Relaxed structures from a DFT study of self-trapped holes (a peroxide at charge +2) in amorphous InGaZnO4 of low density (5.24 g/cm³)

They can include metastable forms and reference structures, such as a clean host or a free molecule. Learned potentials proposed many of the starting structures, and made any amorphous part.

A periodic cell (24 Ga, 24 In, 96 O and 24 Zn atoms, charge +2), relaxed in r2SCAN:
168
Lattice="13.4749 0 0 0 13.4749 0 0 0 13.4749" pbc="T T T"
O 8.383 3.664 0.152
In 7.027 5.391 0.2
O 2.769 5.511 0.26
Zn 11.956 6.019 0.342
O 9.422 12.226 0.257
O 5.513 7.224 0.4
O 10.952 1.338 0.465
O 1.416 8.864 0.475
O 11.552 4.158 0.698
Zn 10.596 9.109 0.826
O 13.309 13.432 0.928
In 1.379 6.905 1.021
O 2.821 0.468 1.175
O 10.735 7.208 1.239
O 8.754 9.476 1.332
Zn 0.377 10.194 1.33
In 9.865 2.927 1.504
O 1.315 3.776 1.705
O 12.14 9.574 1.921
Zn 8.838 12.981 1.935
Ga 1.31 13.073 1.909
Zn 11.854 0.665 2.118
O 7.611 5.828 2.111
O 13.16 6.292 2.129
Zn 9.24 6.577 2.115
Zn 4.87 6.945 2.142
O 7.244 11.803 2.345
O 8.892 1.308 2.433
O 5.046 4.976 2.375
O 1.412 11.331 2.421
In 12.885 4.133 2.475
O 2.821 6.809 2.547
In 3.058 4.449 2.716
O 11.604 2.441 2.912
Ga 8.333 10.353 2.853
Ga 3.364 0.923 2.964
In 11.881 7.582 3.179
O 10.505 4.75 3.3
In 11.655 10.842 3.539
O 9.64 11.601 3.479
O 1.754 0.234 3.599
O 4.925 0.225 3.649
O 3.598 2.608 3.564
O 12.289 12.844 3.586
In 6.653 4.812 3.665
Ga 6.184 12.395 3.699
O 10.234 6.133 3.829
O 6.754 2.858 4.122
O 4.982 7.396 4.084
O 10.725 9.054 4.103
Zn 8.172 1.629 4.165
Ga 3.143 7.079 4.333
O 7.951 9.195 4.258
O 5.529 10.836 4.435
In 1.333 11.775 4.513
O 13.175 4.211 4.556
O 13.406 10.175 4.634
Zn 5.127 2.079 4.655
O 2.836 5.297 4.757
In 11.155 3.2 4.878
O 7.447 13.204 4.986
O 12.88 7.262 5.103
In 6.119 8.751 5.128
O 7.753 5.615 5.235
O 2.228 8.278 5.317
Zn 9.137 12.13 5.342
O 9.552 2.03 5.423
Ga 9.453 9.104 5.41
In 12.274 0.073 5.553
Ga 0.435 8.705 5.586
Ga 12.718 5.567 5.791
Ga 9.487 5.918 5.873
O 2.883 11.757 5.912
Ga 4.557 11.135 5.951
O 12.417 1.998 6.121
Zn 0.542 3.047 6.144
O 10.996 4.928 6.109
O 0.425 12.585 6.27
Ga 3.204 4.554 6.371
O 9.75 7.662 6.431
O 5.384 1.453 6.515
O 5.04 4.349 6.511
O 4.62 9.396 6.536
O 9.28 10.548 6.505
O 10.564 12.863 6.527
Ga 6.619 0.112 6.642
O 2.426 2.873 6.672
O 6.834 7.793 6.949
O 0.215 4.774 7.089
In 6.716 5.591 7.084
Zn 2.828 8.683 7.141
O 5.72 12.047 7.078
In 9.749 1.215 7.278
O 0.877 9.114 7.352
Ga 5.604 2.903 7.628
In 1.971 12.599 7.633
O 7.293 3.498 7.771
O 2.732 5.586 7.847
O 8.813 5.689 7.786
O 7.913 0.422 7.877
Zn 8.674 7.678 8.05
Zn 10.123 11.275 8.095
Zn 5.58 8.608 8.163
Ga 2.696 2.383 8.464
O 10.162 2.894 8.517
Ga 8.774 4.088 8.713
Ga 1.085 5.048 8.661
O 3.692 8.255 8.789
O 3.549 11.662 8.851
Ga 5.365 11.716 8.874
O 2.259 0.69 8.973
O 4.412 2.84 9.046
O 6.018 6.011 9.036
In 0.098 9.904 9.001
O 10.184 0.222 9.244
In 4.008 6.279 9.345
O 11.7 10.852 9.331
O 0.77 11.858 9.332
O 1.461 3.385 9.391
O 6.017 10.053 9.356
O 12.652 1.208 9.618
O 0.29 6.341 9.598
O 8.8 11.408 9.565
Zn 12.383 12.793 9.585
Ga 8.27 13.197 9.635
O 8.639 8.484 9.727
Ga 10.962 1.85 9.818
O 6.379 12.832 9.876
Ga 7.705 10.044 10.094
Zn 0.628 2.033 10.516
O 8.326 4.343 10.453
Zn 3.768 9.127 10.567
In 2.571 12.429 10.557
Zn 7.016 5.807 10.685
O 3.304 5.136 10.892
O 13.442 8.969 10.924
In 4.573 3.463 11.172
Ga 0.634 7.027 11.179
O 5.04 7.814 11.152
Zn 5.78 0.448 11.278
O 8.318 0.562 11.345
O 2.713 10.492 11.373
O 10.435 2.286 11.514
In 11.842 10.415 11.489
O 6.157 2.239 11.589
O 2.27 7.78 11.617
Zn 9.101 8.109 11.597
In 8.187 2.733 11.749
O 11.834 12.613 11.673
O 4.035 13.35 11.796
O 1.354 0.166 11.913
O 7.5 9.788 11.939
O 0.128 2.922 12.136
O 5.739 5.007 12.105
O 7.869 6.808 12.213
Ga 1.454 9.488 12.22
In 10.092 0.188 12.412
In 4.049 6.475 12.433
O 10.386 9.328 12.367
O 3.094 2.633 12.457
Zn 6.414 8.271 12.478
Ga 13.397 12.78 12.702
Ga 2.922 0.866 12.845
Zn 11.863 2.785 12.809
O 0.091 6.222 12.762
O 0.097 10.91 12.797
In 1.572 3.986 13.05
Zn 8.521 10.666 13.246

A periodic cell (24 Ga, 24 In, 96 O and 24 Zn atoms, charge +2), relaxed in HSE06:
168
Lattice="13.4749 0 0 0 13.4749 0 0 0 13.4749" pbc="T T T"
O 8.414 3.654 0.131
In 7.081 5.393 0.158
O 2.682 5.526 0.18
O 9.376 12.251 0.222
Zn 11.885 6.04 0.349
O 5.497 7.183 0.379
O 10.98 1.333 0.454
O 1.489 8.867 0.485
O 11.548 4.165 0.701
Zn 10.6 9.116 0.83
O 13.332 13.393 0.949
In 1.33 6.902 0.986
O 2.838 0.434 1.202
O 10.688 7.226 1.286
O 8.754 9.498 1.334
Zn 0.405 10.152 1.349
In 9.884 2.906 1.481
O 1.329 3.764 1.771
O 12.151 9.57 1.94
Ga 1.33 13.031 1.93
Zn 8.806 12.99 1.908
Zn 11.89 0.675 2.126
O 7.593 5.794 2.084
O 13.133 6.292 2.131
Zn 4.835 6.921 2.122
Zn 9.191 6.616 2.183
O 8.904 1.316 2.417
O 7.236 11.806 2.353
In 12.872 4.154 2.473
O 4.997 4.977 2.464
O 2.762 6.755 2.533
O 1.415 11.301 2.463
In 3.031 4.445 2.832
O 11.611 2.458 2.899
Ga 8.334 10.364 2.856
Ga 3.359 0.909 2.987
In 11.863 7.58 3.18
O 10.49 4.761 3.317
In 11.656 10.84 3.544
O 9.646 11.596 3.472
O 1.758 0.206 3.611
O 4.927 0.222 3.648
O 3.58 2.588 3.6
In 6.663 4.782 3.644
O 12.277 12.839 3.601
Ga 6.184 12.397 3.708
O 10.227 6.109 3.836
O 4.922 7.492 4.029
O 6.755 2.842 4.096
O 10.717 9.056 4.094
Zn 8.194 1.635 4.156
Ga 3.109 7.118 4.298
O 7.939 9.207 4.258
O 5.527 10.849 4.449
O 13.166 4.234 4.543
In 1.335 11.764 4.542
Zn 5.139 2.062 4.652
O 13.379 10.203 4.683
O 2.833 5.345 4.801
In 11.165 3.204 4.867
O 7.45 13.205 4.99
O 12.859 7.273 5.097
In 6.098 8.762 5.108
O 7.743 5.593 5.22
O 2.195 8.294 5.304
Zn 9.156 12.135 5.332
O 9.56 2.054 5.423
Ga 9.448 9.107 5.401
In 12.296 0.074 5.556
Ga 0.409 8.712 5.597
Ga 12.701 5.578 5.783
Ga 9.478 5.91 5.862
O 2.882 11.756 5.93
Ga 4.557 11.141 5.962
O 12.437 2.001 6.078
Zn 0.545 3.073 6.135
O 10.989 4.926 6.099
O 0.448 12.613 6.281
Ga 3.199 4.589 6.406
O 9.73 7.656 6.407
O 5.405 1.466 6.519
O 5.029 4.374 6.546
O 4.609 9.4 6.524
O 9.318 10.553 6.491
O 10.577 12.892 6.506
Ga 6.625 0.116 6.644
O 2.429 2.907 6.685
O 6.815 7.787 6.912
O 0.222 4.806 7.07
In 6.719 5.595 7.071
Zn 2.817 8.672 7.133
O 5.708 12.068 7.082
In 9.746 1.217 7.261
O 0.854 9.087 7.367
Ga 5.6 2.914 7.631
In 1.994 12.625 7.638
O 7.283 3.514 7.773
O 8.811 5.685 7.771
O 7.925 0.423 7.869
O 2.722 5.618 7.873
Zn 8.672 7.671 8.035
Zn 5.578 8.618 8.142
Zn 10.136 11.275 8.095
Ga 2.702 2.395 8.467
O 10.153 2.887 8.502
Ga 8.774 4.087 8.697
Ga 1.068 5.084 8.652
O 3.702 8.233 8.77
O 3.567 11.686 8.862
Ga 5.381 11.721 8.88
O 2.283 0.701 8.961
O 6.042 6.035 9.021
In 0.097 9.94 8.982
O 4.42 2.835 9.052
O 10.197 0.227 9.22
In 4.042 6.269 9.343
O 6.055 10.061 9.316
O 11.716 10.873 9.334
O 0.787 11.873 9.317
O 1.466 3.419 9.366
O 12.646 1.236 9.639
O 0.208 6.291 9.632
O 8.815 11.413 9.563
Zn 12.419 12.813 9.608
Ga 8.29 13.199 9.626
O 8.667 8.5 9.704
Ga 10.945 1.85 9.807
O 6.407 12.828 9.876
Ga 7.722 10.047 10.078
O 8.337 4.319 10.44
Zn 0.564 2.166 10.491
Zn 3.698 9.069 10.561
In 2.585 12.41 10.564
Zn 7.026 5.781 10.672
O 3.379 5.1 10.871
O 13.431 9.005 10.883
In 4.609 3.431 11.18
Ga 0.561 7.061 11.168
O 5.004 7.786 11.153
Zn 5.806 0.414 11.302
O 8.369 0.574 11.328
O 2.693 10.475 11.362
O 10.457 2.292 11.507
In 11.847 10.407 11.479
O 6.185 2.212 11.584
O 2.224 7.771 11.576
Zn 9.108 8.124 11.575
In 8.204 2.723 11.741
O 11.858 12.602 11.689
O 4.072 13.288 11.81
O 7.503 9.769 11.919
O 1.405 0.076 11.973
O 5.769 4.977 12.11
O 0.169 2.927 12.189
O 7.876 6.81 12.191
Ga 1.446 9.475 12.225
In 10.121 0.188 12.411
In 4.047 6.432 12.422
O 10.399 9.335 12.367
O 3.165 2.561 12.493
Zn 6.392 8.252 12.452
Ga 13.418 12.735 12.728
Zn 11.871 2.806 12.802
O 13.431 6.432 12.777
O 0.079 10.868 12.814
Ga 2.965 0.786 12.867
In 1.663 3.843 13.158
Zn 8.497 10.664 13.245

A periodic cell (24 Ga, 24 In, 96 O and 24 Zn atoms, charge +1, net moment 1 μB), relaxed in r2SCAN:
168
Lattice="13.4749 0 0 0 13.4749 0 0 0 13.4749" pbc="T T T"
O 8.346 3.634 0.09
In 7.077 5.446 0.206
O 9.418 12.248 0.221
O 2.824 5.505 0.308
O 5.538 7.24 0.43
O 10.889 1.351 0.486
Zn 12.068 5.882 0.523
O 1.344 8.848 0.513
O 13.372 0.109 0.773
O 11.671 4.005 0.942
Zn 10.488 8.832 0.925
O 2.877 0.457 1.074
In 1.417 6.894 1.098
O 10.753 6.98 1.381
O 8.729 9.46 1.369
Zn 0.308 10.18 1.386
In 9.707 2.869 1.507
O 1.462 3.703 1.731
Ga 1.314 13.108 1.796
Zn 11.857 0.619 2.007
O 12.09 9.471 1.962
Zn 8.89 12.888 1.968
O 7.73 5.89 2.073
O 13.248 6.208 2.241
Zn 4.983 6.98 2.211
O 1.456 11.364 2.296
O 7.25 11.754 2.343
O 5.166 5.017 2.396
Zn 9.548 5.918 2.489
O 9.073 1.17 2.556
In 13.085 3.89 2.588
O 2.903 6.839 2.562
In 3.193 4.475 2.703
Ga 3.399 0.945 2.868
Ga 8.33 10.312 2.902
O 9.782 4.109 3.182
In 11.943 7.602 3.235
O 12.103 2.056 3.321
O 12.473 12.716 3.315
O 1.766 0.295 3.468
O 3.663 2.606 3.522
O 9.661 11.554 3.451
O 4.913 0.193 3.607
In 6.868 4.739 3.584
In 11.674 10.841 3.577
Ga 6.192 12.38 3.684
O 6.763 2.772 3.936
O 10.2 6.658 4.131
O 4.991 7.468 4.125
Zn 8.233 1.618 4.212
O 10.83 9.114 4.304
Ga 3.168 7.096 4.358
O 7.981 9.291 4.41
O 5.495 10.833 4.418
In 1.323 11.845 4.391
Zn 5.176 2.039 4.614
O 13.028 4.265 4.62
O 0.025 10.182 4.579
O 2.836 5.304 4.742
In 10.957 3.301 4.812
O 7.464 13.182 4.94
In 12.419 0.476 5.026
O 12.936 7.307 5.153
In 6.126 8.787 5.193
O 7.697 5.678 5.254
Zn 9.222 12.202 5.313
O 2.264 8.279 5.366
Ga 9.499 9.192 5.537
O 9.334 2.305 5.586
Ga 0.484 8.755 5.606
Ga 12.633 5.639 5.834
Ga 9.42 6.087 5.899
Ga 4.523 11.186 5.922
O 2.809 11.699 5.867
O 0.449 12.915 6.006
O 10.748 13.119 5.953
O 10.898 5.027 6.067
O 12.161 2.106 6.28
Zn 0.312 3.092 6.349
Ga 3.133 4.538 6.359
O 5.454 1.439 6.483
O 4.963 4.31 6.526
Ga 6.723 0.118 6.624
O 9.683 7.782 6.627
O 4.629 9.473 6.592
O 9.38 10.681 6.604
O 2.259 2.912 6.69
O 6.76 7.788 7.023
O 5.726 12.087 7.019
In 6.646 5.563 7.084
In 10.065 1.2 7.153
O 0.065 4.854 7.189
Zn 2.837 8.794 7.167
O 0.885 9.206 7.373
In 1.831 12.632 7.504
Ga 5.544 2.873 7.627
O 8.133 0.356 7.739
O 7.201 3.521 7.829
O 2.679 5.576 7.847
O 8.742 5.7 7.805
Zn 8.524 7.649 8.163
Zn 5.533 8.654 8.221
Zn 10.033 10.851 8.358
Ga 2.614 2.388 8.459
O 10.136 2.858 8.55
Ga 8.754 4.056 8.667
Ga 1.05 5.076 8.701
O 3.502 11.68 8.742
O 3.65 8.277 8.824
Ga 5.32 11.774 8.801
O 2.218 0.669 8.883
O 4.343 2.807 9.039
O 10.347 0.155 9.147
O 5.955 5.994 9.052
In 0.099 9.848 9.088
O 0.659 11.87 9.213
In 3.95 6.293 9.335
O 1.412 3.402 9.421
O 5.958 10.129 9.395
O 11.653 10.673 9.445
Zn 12.274 12.787 9.535
Ga 8.339 13.226 9.509
O 12.681 1.22 9.672
O 0.339 6.399 9.664
O 8.781 11.429 9.726
O 6.392 12.941 9.693
Ga 10.985 1.847 9.824
O 8.634 8.616 9.754
Ga 7.606 10.11 10.199
O 8.34 4.362 10.421
In 2.517 12.453 10.422
Zn 0.61 2.06 10.594
Zn 3.735 9.137 10.613
Zn 6.991 5.78 10.673
O 3.294 5.165 10.914
O 13.433 8.933 11.018
Zn 5.742 0.492 11.112
In 4.572 3.492 11.149
O 8.382 0.61 11.198
O 5.037 7.862 11.187
Ga 0.662 7.008 11.281
O 2.6 10.512 11.293
O 6.154 2.25 11.522
O 10.475 2.278 11.534
Zn 9.09 8.119 11.594
In 11.812 10.371 11.597
O 11.811 12.586 11.65
In 8.189 2.741 11.68
O 2.29 7.793 11.701
O 4.023 13.35 11.655
O 1.355 0.178 11.81
O 7.444 9.835 12.02
O 5.746 5.013 12.128
O 0.123 2.957 12.203
O 7.848 6.823 12.159
Ga 1.433 9.502 12.272
In 10.082 0.194 12.376
O 3.079 2.632 12.386
In 4.079 6.486 12.463
Zn 6.409 8.294 12.524
O 10.366 9.257 12.465
Ga 13.405 12.79 12.618
Ga 2.939 0.855 12.75
O 0.154 6.125 12.838
O 0.077 10.928 12.83
Zn 11.876 2.757 12.898
In 1.604 4.006 13.074
Zn 8.557 10.642 13.307

A periodic cell (24 Ga, 24 In, 96 O and 24 Zn atoms, charge +1, net moment 1 μB), relaxed in HSE06:
168
Lattice="13.4749 0 0 0 13.4749 0 0 0 13.4749" pbc="T T T"
O 8.372 3.629 0.071
O 2.769 5.526 0.245
In 7.113 5.451 0.196
O 9.377 12.269 0.193
O 5.534 7.208 0.424
O 10.924 1.342 0.486
Zn 12.038 5.905 0.518
O 1.41 8.847 0.498
O 13.412 0.049 0.789
O 11.707 4.017 0.908
Zn 10.499 8.848 0.918
O 2.902 0.425 1.087
In 1.385 6.889 1.071
O 10.738 7 1.418
O 8.741 9.476 1.371
Zn 0.346 10.149 1.378
In 9.709 2.83 1.482
O 1.471 3.718 1.774
Ga 1.356 13.057 1.807
Zn 11.925 0.621 2.006
O 12.115 9.474 1.967
Zn 8.857 12.877 1.955
O 7.719 5.832 2.081
O 13.233 6.221 2.24
Zn 4.931 6.97 2.193
O 1.464 11.327 2.341
O 7.235 11.727 2.353
O 9.006 1.168 2.509
O 5.105 5.025 2.473
Zn 9.558 5.856 2.463
In 13.062 3.905 2.57
O 2.854 6.807 2.557
In 3.16 4.463 2.802
Ga 3.409 0.927 2.878
Ga 8.336 10.306 2.912
O 9.892 4.052 3.114
In 11.936 7.616 3.22
O 12.154 2.045 3.319
O 12.469 12.705 3.346
O 9.661 11.555 3.441
O 1.791 0.259 3.47
O 3.649 2.583 3.547
O 4.936 0.196 3.594
In 6.821 4.759 3.602
In 11.674 10.835 3.571
Ga 6.197 12.372 3.696
O 6.759 2.807 3.972
O 4.952 7.528 4.096
Zn 8.233 1.646 4.183
O 10.199 6.628 4.169
Ga 3.145 7.124 4.337
O 10.802 9.114 4.258
O 7.967 9.291 4.416
O 5.485 10.845 4.442
In 1.311 11.845 4.421
Zn 5.186 2.02 4.611
O 13.053 4.271 4.598
O 13.471 10.212 4.636
In 10.97 3.277 4.771
O 2.833 5.338 4.78
O 7.463 13.182 4.945
In 12.418 0.469 5.042
O 12.925 7.323 5.128
In 6.104 8.8 5.185
O 7.671 5.673 5.27
Zn 9.238 12.209 5.299
O 2.241 8.287 5.359
Ga 9.505 9.191 5.523
O 9.352 2.305 5.562
Ga 0.468 8.763 5.614
Ga 12.641 5.649 5.788
O 10.883 5.07 5.931
Ga 9.374 6.091 5.948
Ga 4.513 11.194 5.943
O 2.803 11.714 5.887
O 0.468 12.951 6.017
O 10.745 13.141 5.967
O 12.162 2.121 6.253
Zn 0.312 3.116 6.318
Ga 3.122 4.566 6.391
O 5.468 1.451 6.492
Ga 6.728 0.123 6.624
O 4.945 4.341 6.574
O 9.663 7.793 6.629
O 4.615 9.476 6.589
O 9.418 10.681 6.58
O 2.258 2.94 6.702
O 6.741 7.787 7.006
O 5.718 12.105 7.026
In 10.047 1.216 7.141
In 6.635 5.571 7.1
O 0.033 4.875 7.169
Zn 2.826 8.769 7.167
O 0.865 9.156 7.393
In 1.845 12.67 7.51
Ga 5.538 2.881 7.632
O 8.13 0.373 7.745
O 7.188 3.543 7.838
O 8.748 5.698 7.81
O 2.647 5.603 7.865
Zn 8.501 7.668 8.157
Zn 5.527 8.668 8.214
Zn 10.043 10.874 8.341
Ga 2.614 2.406 8.465
O 10.127 2.861 8.542
Ga 8.745 4.053 8.671
Ga 1.006 5.098 8.686
O 3.521 11.717 8.75
O 3.663 8.245 8.813
Ga 5.337 11.785 8.81
O 2.224 0.689 8.886
O 4.344 2.81 9.046
O 10.353 0.166 9.129
O 5.969 6.018 9.058
In 0.091 9.882 9.066
O 0.674 11.882 9.193
In 3.964 6.269 9.327
O 1.404 3.43 9.398
O 5.984 10.14 9.373
O 11.663 10.697 9.441
Zn 12.286 12.804 9.542
Ga 8.352 13.23 9.508
O 12.671 1.238 9.689
O 0.243 6.349 9.688
O 8.785 11.432 9.708
O 6.416 12.936 9.709
Ga 10.969 1.847 9.816
O 8.63 8.618 9.756
Ga 7.616 10.116 10.196
O 8.339 4.344 10.421
In 2.53 12.441 10.426
Zn 0.576 2.135 10.571
Zn 3.692 9.089 10.609
Zn 6.993 5.766 10.687
O 3.36 5.134 10.9
O 13.427 8.961 10.977
Zn 5.762 0.459 11.146
O 8.428 0.621 11.192
In 4.603 3.467 11.167
O 5.019 7.848 11.204
Ga 0.609 7.027 11.264
O 2.595 10.503 11.281
O 6.176 2.228 11.517
O 10.494 2.28 11.532
O 2.259 7.783 11.642
Zn 9.1 8.124 11.586
In 11.82 10.365 11.582
In 8.199 2.732 11.681
O 11.826 12.577 11.664
O 4.044 13.309 11.667
O 1.389 0.12 11.839
O 7.443 9.83 12.013
O 0.173 2.948 12.238
O 5.77 4.989 12.151
O 7.857 6.825 12.165
Ga 1.432 9.488 12.253
In 10.108 0.196 12.385
O 3.136 2.586 12.421
In 4.087 6.457 12.452
Zn 6.399 8.286 12.521
O 10.395 9.247 12.453
Ga 13.425 12.755 12.627
Ga 2.964 0.804 12.761
O 0.076 6.254 12.842
O 0.071 10.896 12.827
Zn 11.89 2.777 12.879
In 1.672 3.916 13.14
Zn 8.518 10.654 13.322
